Relaxed structures from a DFT study of these cases:
- an O vacancy with added H near the interface of amorphous Al2O3 on amorphous InGaZnO4
- an O vacancy near the interface of amorphous Al2O3 on amorphous InGaZnO4

They can include metastable forms and reference structures, such as a clean host or a free molecule. Learned potentials proposed many of the starting structures, and made any amorphous part.

A periodic cell (Al52Ga20HIn20O157Zn20, charge +2, net moment 1 μB), relaxed in HSE06:
270
Lattice="11 0 0 0 11 0 0 0 25.6374" pbc="T T T"
O 7.543 9.463 0.188
O 0.213 9.926 0.209
O 5.605 7.143 0.35
Ga 8.37 3.754 0.352
In 2.587 3.981 0.502
Zn 3.523 0.585 0.676
Zn 7.031 0.24 0.805
In 3.576 7.609 0.929
O 1.413 7.718 1.024
Ga 5.653 5.329 1.072
O 9.015 5.335 1.097
In 9.356 9.052 1.051
O 5.808 3.267 1.216
O 3.807 5.471 1.227
In 10.978 6.143 1.168
O 3.316 9.834 1.542
O 3.04 2.24 1.635
O 9.117 2.662 1.632
O 0.395 0.938 1.71
Zn 0.032 2.873 1.653
Zn 1.439 9.685 1.808
O 0.949 4.479 2.161
O 5.792 0.304 2.363
O 8.731 10.618 2.398
O 9.643 7.548 2.515
Ga 5.778 2.127 2.595
O 6.364 5.638 2.815
Zn 8.435 5.837 2.944
Ga 10.317 0.297 3.047
O 4.322 7.743 2.97
Ga 2.825 2.048 3.443
In 4.25 9.899 3.442
Zn 8.851 2.878 3.542
O 0.364 9.734 3.452
O 1.053 6.735 3.621
O 7.154 2.08 3.813
O 4.575 2.696 3.894
Ga 10.736 7.985 3.946
Zn 5 4.714 3.978
Ga 1.356 4.9 3.958
O 2.87 0.359 4.087
Zn 2.892 7.143 4.151
In 7.34 10.945 4.162
O 1.607 3.033 4.346
O 9.302 4.58 4.254
In 5.997 7.375 4.284
O 10.092 1.458 4.447
O 5.987 9.424 4.435
O 3.209 5.216 4.537
O 7.881 6.936 4.983
Zn 1.584 10.19 5.009
O 2.952 8.834 5.065
Ga 5.686 2.45 5.52
O 6.169 4.248 5.502
O 8.743 10.091 5.462
Zn 0.126 3.003 5.673
O 10.617 8.139 5.731
O 0.866 4.965 5.871
In 8.24 5.045 5.943
O 6.562 0.927 5.958
O 5.04 6.878 6.108
In 2.785 4.104 6.388
In 9.76 0.567 6.452
O 4.123 2.379 6.59
In 8.635 8.265 6.56
Zn 0.271 6.583 6.725
O 0.809 10.77 6.705
In 3.843 8.342 6.897
O 9.727 2.626 7.004
Zn 2.722 0.988 7.111
O 1.486 2.586 7.175
O 4.123 10.438 7.278
Zn 5.63 5.45 7.375
O 9.375 6.348 7.354
O 1.724 7.748 7.596
In 6.348 10.865 7.688
O 7.416 4.461 7.762
O 7.059 8.869 7.82
Ga 0.812 9.356 7.916
O 3.994 4.548 8.014
O 8.436 0.455 8.119
In 8.074 2.579 8.469
Ga 4.408 2.757 8.555
O 10.126 9.098 8.648
O 6.074 1.923 8.666
In 0.245 3.05 8.803
Zn 8.527 5.547 8.99
O 4.187 8.373 9
O 3.31 1.219 9.115
Ga 3.866 10.27 9.173
O 5.926 6.156 9.268
O 1.963 9.817 9.351
O 10.939 1.153 9.605
O 9.419 3.813 9.594
Zn 2.265 7.645 9.559
In 6.277 8.185 9.644
O 5.662 10.443 9.805
In 9.353 10.925 9.945
O 1.684 3.938 9.979
Ga 9.984 7.928 10.139
Zn 1.646 0.546 10.162
O 8.336 7.066 10.226
Ga 4.7 5.326 10.337
O 4.523 3.466 10.371
O 0.502 6.973 10.385
Zn 6.117 1.306 10.595
O 8.078 1.494 10.587
O 3.222 6.465 10.755
Ga 2.862 3.046 11.156
O 9.74 9.392 11.306
In 9.212 2.87 11.63
In 1.239 5.39 11.57
O 2.18 1.452 11.734
Zn 7.539 6.251 11.947
O 5.884 8.512 11.922
O 3.38 9.387 11.894
O 5.442 5.946 12.015
Ga 4.221 7.556 11.979
O 10.957 3.742 12.142
O 5.255 1.298 12.315
O 8.104 4.481 12.393
Zn 4.986 10.389 12.418
O 2.821 4.271 12.497
O 10.152 1.214 12.842
Ga 0.987 1.325 13.11
Ga 9.777 8.899 13.086
O 8.278 7.723 13.202
Zn 4.303 4.974 13.39
O 0.542 8.27 13.438
Ga 2.271 9.115 13.353
O 3.266 7.328 13.516
O 0.63 5.598 13.67
Ga 6.664 8.426 13.732
Ga 5.878 2.116 13.808
O 7.724 2.218 13.909
Al 0.037 3.99 13.882
O 1.532 10.78 13.938
Al 7.822 4.043 14.068
O 6.244 10.184 14.052
O 5.835 3.95 14.165
O 1.049 2.642 14.378
O 9.458 9.922 14.556
Al 0.659 6.973 14.674
In 9.298 1.056 14.764
O 9.531 3.857 14.829
O 7.499 5.514 15.062
O 3.083 9.21 15.132
O 5.697 7.583 15.157
Al 3.664 7.479 15.321
O 4.1 5.656 15.376
O 5.287 1.416 15.476
O 10.188 7.227 15.599
Al 5.804 5.377 15.697
Al 1.926 10.436 15.661
Al 6.207 10.895 15.654
O 1.976 6.762 15.787
O 3.066 3.374 15.996
Al 8.633 6.475 16.047
Al 9.771 8.954 16.015
Al 1.395 2.527 16.148
O 7.857 0.277 16.188
Al 2.496 5.058 16.181
O 8.13 8.204 16.33
O 0.428 9.637 16.331
O 2.229 0.991 16.362
O 10.53 1.877 16.462
O 0.726 4.26 16.454
Al 4.517 2.628 16.579
Al 9.863 3.601 16.661
Al 6.418 8.099 16.848
O 5.536 9.732 16.777
O 5.702 3.948 16.888
O 8.097 2.824 17.182
O 8.952 5.149 17.201
O 6.624 6.269 17.316
O 3.973 7.667 17.309
Al 7.292 4.337 17.59
Al 7.991 1.164 17.685
O 2.657 10.129 17.704
Al 4.161 9.332 17.782
O 2.602 5.254 17.95
Al 0.905 9.541 18.026
Al 2.498 0.943 18.232
O 4.205 1.777 18.164
O 1.52 2.511 18.183
Al 2.762 6.92 18.401
O 10.274 3.502 18.518
Al 1.123 4.325 18.494
O 10.14 9.037 18.489
O 6.604 0.534 18.595
O 6.694 8.415 18.647
Al 10.834 1.813 18.658
O 1.393 7.999 18.706
O 0.735 0.159 18.791
O 9.308 0.817 18.771
O 0.108 5.755 18.859
Al 7.205 6.734 19.07
Al 9.455 5.036 19.184
O 7.482 4.73 19.307
O 8.925 6.816 19.323
Al 10.657 7.413 19.255
Al 5.441 1.593 19.391
O 4.543 9.431 19.538
Al 9.506 10.273 19.598
Al 6.381 9.898 19.652
O 3.492 6.785 20.031
O 2.731 0.491 20.163
O 1.859 4.286 20.343
O 6.04 6.385 20.376
O 7.989 10.106 20.43
O 0.328 1.949 20.506
O 6.14 2.833 20.459
Al 0.991 0.329 20.653
O 5.434 0.481 20.787
Al 6.259 4.641 20.785
Al 4.89 7.664 20.811
O 9.764 4.675 20.916
O 0.021 7.395 21.001
O 10.575 10.252 20.979
Al 3.893 10.448 20.957
Al 2.974 5.467 21.083
Al 1.288 3.039 21.435
O 6.04 8.952 21.386
O 4.409 4.54 21.66
O 2.919 8.978 21.685
Al 6.661 1.697 21.826
Al 0.02 5.687 21.776
Al 1.435 7.96 21.906
Al 7.539 9.636 22.067
O 1.788 6.221 22.184
O 8.309 2.347 22.267
O 7.253 4.793 22.307
O 1.131 0.205 22.443
Al 8.937 4.154 22.392
O 2.675 2.424 22.482
O 4.377 7.252 22.541
O 0.395 3.943 22.633
Al 10.575 10.212 22.801
O 7.024 0.156 22.885
Al 4.152 3.32 22.922
O 8.996 9.097 22.913
O 3.934 10.842 22.869
O 5.562 2.241 23.136
O 9.782 5.925 23.077
H 4.873 6.564 23.065
Al 2.476 0.825 23.277
O 0.543 8.727 23.27
Al 3.839 8.807 23.338
Al 9.298 7.486 23.707
Al 5.476 0.079 23.79
Al 6.704 5.657 23.75
Al 8.75 1.748 23.89
O 10.051 0.544 24.073
O 7.546 7.194 24.072
O 9.331 3.543 24.223
O 5.398 9.297 24.154
Al 0.113 3.933 24.343
O 2.76 8.379 24.633
O 4.102 3.511 24.671
O 2.132 0.548 24.929
Al 0.961 8.441 25.016
Al 5.743 2.682 25.104
O 6.762 4.554 25.14
Al 6.522 8.28 25.065
O 7.531 1.924 25.186
O 1.017 5.143 25.201
O 10.197 7.665 25.236
O 5.218 0.89 25.324
O 0.564 2.564 25.333
Al 0.434 0.745 25.485

A periodic cell (Al52Ga20HIn20O157Zn20, charge +1), relaxed in HSE06:
270
Lattice="11 0 0 0 11 0 0 0 25.6374" pbc="T T T"
O 7.575 9.475 0.221
O 0.232 9.914 0.224
Ga 8.351 3.745 0.266
In 2.581 3.981 0.467
O 5.638 7.212 0.452
Zn 6.907 0.212 0.727
Zn 3.522 0.583 0.704
O 8.974 5.338 1.033
In 3.585 7.587 1.006
O 1.407 7.695 1.038
Ga 5.68 5.359 1.057
In 10.956 6.131 1.12
In 9.389 9.067 1.059
O 5.821 3.283 1.228
O 3.826 5.455 1.199
O 3.043 2.259 1.632
O 9.102 2.689 1.593
Zn 0.016 2.885 1.614
O 3.328 9.844 1.599
O 0.38 0.952 1.712
Zn 1.452 9.652 1.807
O 0.929 4.489 2.156
O 5.794 0.311 2.355
O 9.66 7.524 2.503
O 8.779 10.578 2.464
Ga 5.818 2.132 2.598
O 6.373 5.636 2.82
Zn 8.438 5.806 2.901
O 4.32 7.729 3.022
Ga 10.353 0.292 3.072
Ga 2.842 2.051 3.439
Zn 8.874 2.872 3.507
O 0.394 9.72 3.463
In 4.257 9.901 3.484
O 1.081 6.734 3.657
O 7.188 2.067 3.813
O 4.598 2.686 3.891
Ga 1.358 4.894 3.948
Ga 10.747 7.968 3.94
Zn 5.013 4.704 3.975
O 2.882 0.373 4.12
O 9.296 4.578 4.234
Zn 2.905 7.13 4.215
In 7.375 10.931 4.151
O 1.622 3.032 4.345
In 6.015 7.366 4.294
O 6.013 9.417 4.428
O 10.117 1.461 4.465
O 3.22 5.196 4.537
O 7.888 6.929 5.007
Zn 1.592 10.186 5.019
O 2.966 8.84 5.093
Ga 5.688 2.434 5.525
O 6.178 4.23 5.504
O 8.75 10.089 5.496
Zn 0.135 2.988 5.676
O 10.624 8.125 5.727
O 6.559 0.905 5.941
O 0.866 4.949 5.867
In 8.25 5.031 5.94
O 5.038 6.859 6.11
In 2.786 4.08 6.378
In 9.773 0.564 6.474
O 4.123 2.356 6.588
In 8.653 8.25 6.569
Zn 0.281 6.569 6.723
O 0.82 10.757 6.717
In 3.85 8.321 6.918
O 9.727 2.623 7.013
Zn 2.725 0.97 7.115
O 1.487 2.573 7.185
O 4.136 10.418 7.282
Zn 5.635 5.432 7.383
O 9.393 6.327 7.36
O 1.728 7.731 7.605
In 6.365 10.836 7.666
O 7.425 4.457 7.764
O 7.06 8.836 7.807
Ga 0.819 9.343 7.928
O 3.994 4.527 8.002
O 8.439 0.442 8.131
In 8.08 2.573 8.482
O 6.078 1.909 8.646
Ga 4.41 2.744 8.557
O 10.133 9.082 8.657
In 0.243 3.038 8.822
Zn 8.55 5.53 9
O 4.192 8.35 9.011
O 3.328 1.194 9.117
Ga 3.88 10.248 9.175
O 5.921 6.134 9.277
O 1.974 9.798 9.357
O 10.966 1.113 9.561
O 9.42 3.796 9.615
Zn 2.264 7.629 9.576
In 6.288 8.162 9.64
O 5.692 10.4 9.774
O 1.683 3.92 9.998
In 9.369 10.923 9.961
Zn 1.666 0.533 10.168
O 8.334 7.064 10.226
Ga 9.988 7.92 10.156
O 4.522 3.454 10.369
Ga 4.704 5.312 10.366
O 0.499 6.954 10.396
Zn 6.132 1.251 10.548
O 8.085 1.486 10.583
O 3.223 6.449 10.763
Ga 2.87 3.039 11.178
O 9.746 9.387 11.318
In 1.229 5.362 11.587
O 2.177 1.446 11.74
In 9.171 2.841 11.704
O 5.89 8.497 11.95
O 3.377 9.37 11.872
O 5.446 5.943 12.029
Zn 7.544 6.265 11.963
Ga 4.225 7.53 11.992
O 5.267 1.222 12.242
O 10.93 3.723 12.162
O 8.124 4.513 12.413
Zn 4.992 10.339 12.416
O 2.846 4.281 12.502
O 10.142 1.154 12.836
Ga 0.966 1.309 13.107
Ga 9.788 8.925 13.111
O 8.293 7.743 13.215
Ga 2.278 9.115 13.348
Zn 4.355 4.907 13.437
O 0.542 8.268 13.441
O 3.266 7.354 13.526
Ga 5.938 2.042 13.703
O 0.609 5.59 13.664
O 7.788 2.194 13.829
Ga 6.682 8.427 13.763
Al 10.991 3.991 13.908
O 1.523 10.763 13.931
O 5.87 3.844 14.027
Al 7.757 4.058 14.076
O 6.241 10.175 14.078
O 1.012 2.635 14.356
O 9.48 9.92 14.605
Al 0.656 6.965 14.663
In 9.293 1.045 14.807
O 9.478 3.873 14.854
O 7.467 5.566 15.062
O 3.094 9.225 15.128
O 5.744 7.601 15.23
Al 3.643 7.5 15.335
O 5.31 1.44 15.379
O 4.133 5.693 15.361
O 10.208 7.217 15.616
Al 1.929 10.434 15.663
Al 6.177 10.92 15.671
Al 5.83 5.674 15.839
O 1.978 6.756 15.763
O 3.068 3.399 15.872
Al 1.389 2.534 16.116
Al 2.489 5.053 16.137
Al 8.653 6.466 16.063
Al 9.827 8.951 16.061
O 7.81 0.291 16.242
O 2.222 0.998 16.313
O 10.52 1.871 16.426
Al 4.594 2.747 16.421
O 0.705 4.261 16.413
O 8.194 8.217 16.38
O 0.461 9.647 16.386
Al 9.84 3.568 16.683
O 5.743 4.083 16.787
O 5.54 9.747 16.811
Al 6.512 8.2 16.934
O 8.067 2.788 17.242
O 8.92 5.125 17.219
O 3.963 7.665 17.304
O 6.635 6.375 17.381
Al 7.28 4.3 17.624
O 2.722 10.163 17.715
Al 7.893 1.139 17.785
Al 4.186 9.31 17.834
O 4.288 1.903 17.929
O 2.6 5.222 17.903
Al 2.621 1.038 18.14
O 1.524 2.519 18.115
Al 0.974 9.558 18.091
Al 2.758 6.882 18.369
O 10.281 3.47 18.534
Al 1.125 4.308 18.486
O 1.384 7.938 18.603
O 10.179 9.058 18.558
O 6.484 0.531 18.7
Al 10.883 1.775 18.703
O 6.738 8.479 18.723
O 9.321 0.79 18.756
O 0.846 0.162 18.869
O 0.105 5.732 18.874
Al 7.197 6.765 19.145
Al 9.457 5.022 19.213
O 7.438 4.72 19.339
O 8.929 6.803 19.342
Al 10.679 7.409 19.269
Al 5.095 1.494 19.467
O 4.552 9.332 19.629
Al 9.481 10.274 19.643
Al 6.38 9.937 19.792
O 3.335 0.875 19.892
O 3.479 6.746 19.987
O 1.878 4.226 20.297
O 5.962 2.79 20.449
O 5.966 6.385 20.39
O 0.428 1.869 20.494
O 7.988 10.175 20.503
Al 0.949 0.157 20.737
Al 6.164 4.618 20.775
Al 4.858 7.748 20.779
O 5.531 0.325 20.935
O 9.76 4.689 20.947
O 2.074 9.729 20.879
Al 3.744 10.443 20.879
Al 2.94 5.438 21.037
O 0.074 7.445 20.999
O 10.426 10.325 21.088
Al 1.306 3.004 21.428
O 6.2 8.797 21.467
Al 6.649 1.656 21.719
O 4.378 4.547 21.672
Al 1.627 8.105 21.744
Al 0.047 5.748 21.796
O 3.631 8.212 22.041
O 1.814 6.259 22.123
Al 7.604 9.62 22.13
O 8.247 2.376 22.206
O 7.163 4.81 22.311
Al 8.864 4.186 22.391
O 2.693 2.379 22.468
O 0.98 0.398 22.553
O 0.476 3.971 22.616
Al 4.151 3.274 22.878
Al 10.579 10.204 22.872
O 3.816 10.758 22.884
O 7.165 0.189 22.988
O 9.049 9.054 22.987
O 5.506 2.1 23.079
O 9.774 5.915 23.086
Al 2.412 0.837 23.326
O 0.745 8.812 23.251
H 5.11 6.342 23.491
Al 3.893 8.969 23.557
Al 5.478 0.207 23.688
Al 6.568 5.748 23.697
Al 9.268 7.44 23.747
Al 8.619 1.64 23.806
O 7.535 7.189 24.118
O 9.963 0.513 24.161
O 9.31 3.522 24.165
O 5.478 9.388 24.186
Al 0.094 3.91 24.297
O 4.111 3.493 24.628
O 2.84 8.399 24.777
O 2.124 0.53 24.98
Al 1.005 8.437 25.002
Al 5.721 2.715 25.129
O 6.669 4.605 25.089
Al 6.543 8.3 25.101
O 7.478 1.994 25.156
O 0.999 5.119 25.183
O 10.238 7.667 25.215
O 5.197 0.901 25.305
O 0.568 2.558 25.31
Al 0.396 0.743 25.487

A periodic cell (Al52Ga20HIn20O157Zn20, net moment 1 μB), relaxed in HSE06:
270
Lattice="11 0 0 0 11 0 0 0 25.6374" pbc="T T T"
O 7.582 9.461 0.248
O 0.271 9.893 0.183
Ga 8.303 3.719 0.307
O 5.596 7.117 0.43
In 2.545 3.929 0.485
Zn 6.958 0.247 0.708
Zn 3.569 0.534 0.693
O 8.924 5.322 1.04
Ga 5.649 5.267 1.073
In 10.921 6.108 1.149
In 3.523 7.489 1.103
O 1.362 7.697 1.085
In 9.43 9.072 1.064
O 5.846 3.229 1.158
O 3.8 5.375 1.272
O 3.066 2.208 1.628
O 9.096 2.664 1.603
Zn 0.001 2.854 1.632
O 3.334 9.77 1.552
O 0.39 0.922 1.701
Zn 1.454 9.662 1.807
O 0.913 4.463 2.158
O 5.756 0.299 2.281
O 8.787 10.583 2.439
O 9.661 7.506 2.501
Ga 5.788 2.111 2.566
O 6.36 5.583 2.815
Zn 8.416 5.794 2.931
Ga 10.359 0.28 3.077
O 4.308 7.686 3.056
Ga 2.839 2.024 3.434
Zn 8.857 2.848 3.523
O 0.394 9.705 3.462
In 4.258 9.871 3.454
O 1.092 6.711 3.662
O 7.167 2.034 3.775
O 4.592 2.669 3.879
Ga 10.757 7.947 3.94
Zn 5.006 4.686 3.994
Ga 1.354 4.869 3.954
O 2.875 0.333 4.077
In 7.383 10.916 4.144
O 9.306 4.554 4.231
O 1.611 3.003 4.331
Zn 2.902 7.104 4.289
In 6.018 7.34 4.313
O 6.029 9.395 4.369
O 10.11 1.453 4.46
O 3.213 5.17 4.56
O 7.903 6.895 4.989
Zn 1.598 10.168 5.026
O 2.981 8.833 5.11
Ga 5.677 2.412 5.519
O 6.184 4.201 5.508
O 8.761 10.072 5.481
Zn 0.13 2.975 5.676
O 10.637 8.109 5.728
O 6.546 0.879 5.924
O 0.861 4.93 5.87
In 8.268 5 5.95
O 5.036 6.843 6.123
In 2.783 4.074 6.402
In 9.777 0.549 6.475
O 4.114 2.343 6.589
In 8.657 8.234 6.56
Zn 0.284 6.553 6.736
O 0.835 10.752 6.726
In 3.858 8.313 6.943
O 9.715 2.623 7.01
Zn 2.714 0.956 7.129
O 1.481 2.565 7.191
O 4.14 10.411 7.306
Zn 5.644 5.419 7.391
O 9.396 6.316 7.367
O 1.734 7.715 7.62
In 6.36 10.831 7.669
O 7.421 4.452 7.777
O 7.052 8.827 7.794
Ga 0.823 9.33 7.932
O 4.001 4.516 8.021
O 8.432 0.436 8.128
In 8.079 2.567 8.482
O 6.075 1.895 8.645
Ga 4.411 2.732 8.562
O 10.135 9.075 8.666
In 0.24 3.043 8.822
Zn 8.547 5.529 9.005
O 4.194 8.344 9.04
O 3.321 1.196 9.13
Ga 3.879 10.244 9.199
O 5.929 6.13 9.287
O 1.972 9.794 9.369
O 10.948 1.13 9.597
O 9.418 3.798 9.623
Zn 2.266 7.624 9.59
In 6.302 8.161 9.639
O 5.686 10.398 9.806
O 1.69 3.912 10.008
In 9.357 10.91 9.957
Zn 1.651 0.533 10.167
O 8.339 7.06 10.24
Ga 9.995 7.914 10.163
O 4.537 3.443 10.381
Ga 4.709 5.304 10.365
O 0.509 6.952 10.42
Zn 6.133 1.255 10.553
O 8.083 1.486 10.591
O 3.226 6.437 10.778
Ga 2.88 3.026 11.178
O 9.76 9.381 11.33
In 1.247 5.357 11.595
O 2.183 1.436 11.746
In 9.185 2.849 11.684
O 3.383 9.366 11.88
O 5.45 5.938 12.037
Zn 7.546 6.259 11.963
Ga 4.231 7.526 11.999
O 5.893 8.493 11.981
O 10.932 3.739 12.172
O 5.27 1.223 12.257
O 8.127 4.507 12.421
Zn 5.013 10.335 12.402
O 2.853 4.26 12.513
O 10.148 1.168 12.843
Ga 0.973 1.31 13.109
Ga 9.794 8.913 13.113
O 8.302 7.731 13.235
Zn 4.364 4.899 13.431
Ga 2.284 9.119 13.352
O 3.269 7.353 13.536
O 0.553 8.267 13.457
Ga 5.945 2.041 13.713
O 0.644 5.584 13.691
Ga 6.691 8.43 13.77
O 7.791 2.194 13.854
Al -0.001 3.994 13.914
O 1.525 10.766 13.941
O 5.875 3.844 14.044
Al 7.766 4.054 14.083
O 6.262 10.18 14.091
O 1.017 2.635 14.362
O 9.486 9.918 14.601
Al 0.671 6.968 14.678
In 9.306 1.044 14.803
O 9.488 3.886 14.862
O 7.474 5.562 15.072
O 3.098 9.228 15.135
O 5.749 7.6 15.238
Al 3.655 7.505 15.338
O 5.323 1.441 15.393
O 4.136 5.694 15.365
O 10.217 7.222 15.624
Al 1.934 10.439 15.671
Al 6.199 10.926 15.682
Al 5.833 5.671 15.837
O 1.988 6.765 15.789
O 3.074 3.397 15.871
Al 1.391 2.533 16.122
Al 2.496 5.05 16.131
Al 8.661 6.47 16.063
Al 9.829 8.957 16.058
O 7.836 0.29 16.246
O 2.228 1.001 16.323
O 10.526 1.875 16.427
Al 4.601 2.75 16.424
O 0.711 4.263 16.42
O 8.198 8.219 16.388
O 0.457 9.661 16.393
Al 9.847 3.571 16.685
O 5.747 4.086 16.796
O 5.545 9.753 16.814
Al 6.509 8.201 16.933
O 8.08 2.801 17.238
O 8.931 5.135 17.227
O 3.975 7.679 17.302
O 6.641 6.375 17.385
Al 7.287 4.311 17.624
O 2.721 10.168 17.717
Al 7.919 1.151 17.78
Al 4.191 9.324 17.84
O 4.293 1.914 17.934
O 2.605 5.218 17.897
O 1.53 2.524 18.124
Al 0.974 9.571 18.097
Al 2.631 1.044 18.155
Al 2.744 6.889 18.329
O 10.289 3.477 18.539
Al 1.129 4.315 18.485
O 1.377 7.944 18.584
O 10.184 9.073 18.574
O 6.499 0.55 18.664
Al 10.896 1.785 18.729
O 6.727 8.483 18.725
O 9.334 0.806 18.772
O 0.854 0.168 18.887
O 0.11 5.741 18.878
Al 7.205 6.772 19.142
Al 9.462 5.031 19.21
O 7.446 4.726 19.341
O 8.935 6.814 19.347
Al 10.687 7.421 19.274
Al 5.114 1.513 19.467
O 4.556 9.361 19.635
Al 9.5 10.291 19.661
Al 6.392 9.975 19.774
O 3.34 0.887 19.898
O 3.473 6.757 19.94
O 1.877 4.244 20.302
O 5.958 6.391 20.367
O 0.441 1.877 20.511
O 5.938 2.82 20.468
O 8 10.162 20.498
Al 4.854 7.775 20.698
Al 0.98 0.16 20.756
Al 6.157 4.629 20.771
O 5.574 0.36 20.883
O 9.758 4.694 20.943
O 2.104 9.726 20.894
Al 3.772 10.49 20.937
Al 2.933 5.475 21.019
O 0.091 7.458 21.002
O 10.445 10.337 21.106
Al 1.311 3.022 21.442
O 6.194 8.786 21.467
O 4.372 4.643 21.718
Al 6.592 1.671 21.8
Al 0.047 5.761 21.796
Al 1.647 8.133 21.768
O 3.655 8.137 22.026
O 1.816 6.267 22.133
Al 7.595 9.62 22.122
O 8.239 2.36 22.233
O 7.167 4.866 22.301
Al 8.866 4.196 22.387
O 2.687 2.425 22.475
O 1.009 0.403 22.568
O 0.454 3.985 22.622
O 3.875 10.895 22.762
Al 4.126 3.34 22.899
Al 10.604 10.213 22.89
O 7.019 0.118 22.995
O 9.045 9.068 22.991
O 5.582 2.355 23.116
O 9.755 5.93 23.07
Al 2.474 0.831 23.309
O 0.753 8.803 23.27
H 5.097 6.506 23.525
Al 6.614 5.751 23.714
Al 9.275 7.457 23.742
Al 4.148 8.038 23.656
Al 5.379 10.886 23.717
Al 8.687 1.714 23.844
O 7.541 7.184 24.143
O 9.979 0.526 24.163
O 9.31 3.533 24.175
O 5.406 9.147 24.222
Al 0.096 3.914 24.31
O 4.055 3.508 24.655
O 2.84 7.992 24.751
O 2.164 0.534 24.97
Al 5.703 2.652 25.013
Al 1.022 8.357 25.003
O 6.631 4.603 25.052
O 5.202 0.821 25.212
O 7.5 1.974 25.163
O 0.975 5.128 25.2
O 10.235 7.646 25.215
Al 6.578 8.244 25.209
O 0.579 2.557 25.315
Al 0.443 0.729 25.477
